Relaxed structures: R-3m Ca2AsI(0001) on R-3m Sb2Te3(0001)

2 cells of Ca2AsI(0001) on 2 of Sb2Te3(0001), with [11-20] along [1-210]; the film is strained by −2.1% and −2.1% in the plane and +1.7% along its normal. The learned potential PET-MAD placed the film on the substrate, for up to three pairs of terminations. DFT then relaxed up to 6 Å on each side of the interface, with the rest of the substrate held and the rest of the film rigid, and the same atoms of each slab alone.

The interface (6 As, 12 Ca, 6 I, 12 Sb and 18 Te atoms), relaxed in r2SCAN+rVV10:
54
Lattice="4.2821 0 0 0 7.4168 0 0 0 67.2" pbc="T T F"
Te 0.005 0 6.887
Te 2.146 3.709 6.887
Sb 2.145 1.239 8.579
Sb 0.004 4.948 8.579
Te 0.002 2.474 10.551
Te 2.143 6.183 10.551
Sb 0 0 12.518
Sb 2.141 3.708 12.518
Te 2.141 1.236 14.219
Te 0 4.944 14.219
Te 0 2.472 17.248
Te 2.141 6.181 17.248
Sb 0 0 18.949
Sb 2.141 3.708 18.949
Te 2.141 1.236 20.923
Te 0 4.944 20.923
Sb 0 2.472 22.897
Sb 2.141 6.181 22.897
Te 0 0 24.598
Te 2.141 3.708 24.598
Te 2.141 1.236 27.627
Te 0 4.944 27.627
Sb 0 2.472 29.328
Sb 2.141 6.181 29.328
Te 4.28 0.013 31.322
Te 2.139 3.691 31.295
Sb 2.137 1.228 33.301
Sb 4.279 4.927 33.278
Te 4.28 2.496 35.002
Te 2.138 6.14 34.96
I 4.267 7.316 38.114
Ca 2.125 6.09 40.154
Ca 4.265 2.128 40.316
As 4.266 4.711 41.581
As 2.124 1.012 41.809
Ca 2.125 3.529 43.126
Ca 4.265 7.138 43.191
I 4.266 2.242 45.434
I 2.124 5.95 45.434
Ca 2.126 1.007 47.72
Ca 4.267 4.716 47.72
As 2.127 3.48 49.199
As 4.268 7.188 49.199
Ca 4.267 2.245 50.676
Ca 2.126 5.953 50.676
I 2.124 1.005 52.962
I 4.266 4.714 52.962
Ca 4.266 7.252 55.193
Ca 2.125 3.423 55.267
As 2.126 5.96 56.579
As 4.267 2.248 56.823
Ca 4.268 4.85 58.092
Ca 2.125 0.861 58.276
I 4.263 7.042 60.324

The strained slab of R-3m Ca2AsI(0001) alone (6 As, 12 Ca and 6 I atoms), relaxed in r2SCAN+rVV10:
24
Lattice="4.2821 0 0 0 7.4168 0 0 0 35.84" pbc="T T F"
I 4.264 7.343 6.795
Ca 2.123 6.111 8.855
Ca 4.264 2.115 9.043
As 4.264 4.716 10.287
As 2.123 1.01 10.541
Ca 2.123 3.539 11.837
Ca 4.264 7.132 11.914
I 4.266 2.246 14.158
I 2.125 5.954 14.158
Ca 2.126 1.012 16.444
Ca 4.267 4.72 16.444
As 2.127 3.484 17.923
As 4.268 7.193 17.923
Ca 4.268 2.249 19.4
Ca 2.127 5.958 19.4
I 2.125 1.01 21.685
I 4.266 4.718 21.685
Ca 4.267 7.256 23.917
Ca 2.125 3.428 23.991
As 2.126 5.964 25.303
As 4.267 2.253 25.547
Ca 4.268 4.854 26.816
Ca 2.125 0.865 27
I 4.263 7.047 29.048
